Relaxed point defects in PmCsO2 (P63/mmc)

Each is one defect in a periodic cell, named by the atoms that it adds and removes. Nearby atoms may have rearranged, and its site needn't be the most stable one. Unless it was free, the lattice is the bulk crystal's, which may come from another functional.

Pm in place of one O atom (Cs14O27Pm15, charge +2, atomic moments summing to 0.3 μB), relaxed in r2SCAN:
56
Lattice="7.3048 6.3261 0 -1.8262 9.4892 0 0 0 13.7623" pbc="T T T"
Pm 1.961 3.172 0.064
Pm 0.005 6.515 0.088
Pm 5.373 9.508 0.067
O 1.771 5.304 1.043
O 3.681 8.485 1.141
O 1.829 11.653 1.144
O 5.518 11.655 1.077
O 0.008 2.316 1.186
O 5.38 5.28 1.251
O 0.093 8.451 1.3
Pm 7.282 6.426 1.482
Cs 0.027 4.24 3.412
Cs 3.659 10.634 3.417
Cs 3.675 4.333 3.454
Cs 1.791 7.444 3.48
Cs 5.284 7.553 3.741
Cs 0.181 10.695 3.736
Cs 5.478 13.592 3.733
O -0.011 2.196 5.715
O 5.47 5.341 5.72
O 1.828 5.358 5.68
O 0.013 8.521 5.719
O 3.632 8.546 5.739
O 1.853 11.68 5.732
O 5.459 11.659 5.729
Pm 1.833 3.267 6.845
Pm 0 0.079 6.864
Pm 0.012 6.393 6.854
Pm 3.63 6.409 6.87
Pm 1.845 9.578 6.897
Pm 5.462 9.591 6.871
Pm 3.641 12.717 6.884
O 0.013 4.325 8.004
O 3.621 4.301 8.011
O 1.833 7.433 8.014
O 5.473 7.46 8.016
O -0.002 10.641 8.017
O 5.487 13.784 8.021
O 3.655 10.63 8.059
Cs 0.001 2.354 9.957
Cs 5.302 5.274 10.022
Cs 0.188 8.426 10.04
Cs 1.827 5.354 10.301
Cs 3.708 8.536 10.316
Cs 1.8 11.645 10.313
Cs 5.437 11.735 10.252
Pm -0.007 0.094 12.285
O 5.352 7.506 12.502
O 0.122 10.659 12.515
O 5.501 13.68 12.492
O 3.678 4.271 12.625
O 1.789 7.461 12.641
O 3.651 10.591 12.651
Pm 3.609 6.353 13.732
Pm 1.86 9.55 13.74
Pm 3.689 12.707 13.732

Pm in place of one O atom (Cs14O27Pm15, charge +4, atomic moments summing to 0.8 μB), loosely relaxed in r2SCAN:
56
Lattice="7.3048 6.3261 0 -1.8262 9.4892 0 0 0 13.7623" pbc="T T T"
Pm 2.06 3.116 0.055
Pm -0.012 6.587 0.118
Pm 5.274 9.436 0.064
O -0.003 2.055 0.797
O 1.726 5.251 0.935
O 5.519 5.367 1.044
O 5.559 11.592 0.975
O 3.631 8.459 1.127
O 1.879 11.651 1.13
O 0.033 8.521 1.25
Pm 7.285 6.399 1.786
Cs 0.049 4.227 3.401
Cs 3.648 10.646 3.406
Cs 3.71 4.38 3.457
Cs 1.772 7.461 3.509
Cs 0.231 10.737 3.848
Cs 5.251 7.605 3.855
Cs 5.497 13.54 3.854
O -0.002 2.212 5.689
O 1.825 5.359 5.687
O 5.468 5.353 5.696
O 0.021 8.521 5.723
O 5.479 11.658 5.738
O 3.618 8.547 5.757
O 1.85 11.695 5.756
Pm 0 0.088 6.863
Pm 1.824 3.281 6.876
Pm 0.024 6.401 6.893
Pm 3.632 6.405 6.898
Pm 1.845 9.578 6.939
Pm 5.471 9.603 6.891
Pm 3.638 12.729 6.911
O 3.629 4.327 8.049
O 5.496 7.463 8.021
O -0.03 10.646 8.029
O 5.484 13.791 8.032
O 0.011 4.313 8.068
O 1.824 7.432 8.058
O 3.674 10.648 8.06
Cs -0.002 2.246 9.98
Cs 5.403 5.324 10.062
Cs 0.063 8.483 10.1
Cs 1.836 5.364 10.242
Cs 5.449 11.703 10.207
Cs 3.631 8.538 10.259
Cs 1.83 11.676 10.266
O 5.292 7.54 12.4
O 0.121 10.669 12.445
O 5.541 13.729 12.488
O 3.678 4.236 12.604
Pm 7.249 6.506 12.65
O 1.758 7.447 12.629
O 3.658 10.57 12.62
Pm 3.569 6.335 13.661
Pm 1.854 9.549 13.674
Pm 3.737 12.693 13.663

Pm in place of one Cs atom (Cs13O28Pm15, charge +2), relaxed in r2SCAN:
56
Lattice="7.3048 6.3261 0 -1.8262 9.4892 0 0 0 13.7623" pbc="T T T"
Pm 5.489 9.51 0.042
Pm 5.467 15.786 0.049
Pm 1.872 3.141 0.055
O 0.021 8.439 1.049
O 3.677 8.415 1.05
O 0.012 2.1 1.133
O 1.825 5.264 1.055
O 5.473 5.322 1.077
O 1.806 11.535 1.071
O 5.553 11.575 1.072
Cs 0.003 4.224 3.503
Cs 3.644 4.211 3.515
Cs 1.815 7.383 3.498
Cs 5.476 7.391 3.502
Cs -0.004 10.537 3.509
Cs 3.65 10.543 3.507
Cs 5.487 13.71 3.515
O 1.821 5.274 5.734
O 5.469 5.294 5.719
O -0.013 8.448 5.744
O 3.635 8.446 5.737
O 1.789 11.595 5.73
O 5.48 11.591 5.719
O -0.009 2.113 5.758
Pm 1.8 3.162 6.949
Pm -0.01 6.332 6.89
Pm 3.641 6.326 6.896
Pm 7.286 6.348 6.947
Pm 1.824 9.494 6.899
Pm 5.481 9.489 6.939
Pm 3.643 12.658 6.878
O 3.656 4.225 8.049
O 1.816 7.385 8.045
O 3.638 10.558 8.049
O 5.466 13.697 8.047
O -0.014 4.201 8.147
O 5.488 7.4 8.146
O -0.049 10.573 8.175
Cs 5.49 5.246 10.248
Cs 1.857 5.278 10.241
Cs 0.003 8.407 10.239
Cs 3.635 8.448 10.244
Cs 1.86 11.611 10.249
Cs 5.459 11.601 10.25
Pm 0.032 2.097 10.959
O 0.02 3.859 12.259
O 5.808 7.541 12.252
O -0.265 10.71 12.274
O 3.652 4.198 12.618
O 1.841 7.365 12.579
O 3.688 10.529 12.613
O 5.491 13.717 12.616
Pm 3.58 6.241 13.739
Pm -0.008 6.429 13.734
Pm 1.945 9.442 13.725
Pm 3.666 12.646 13.717
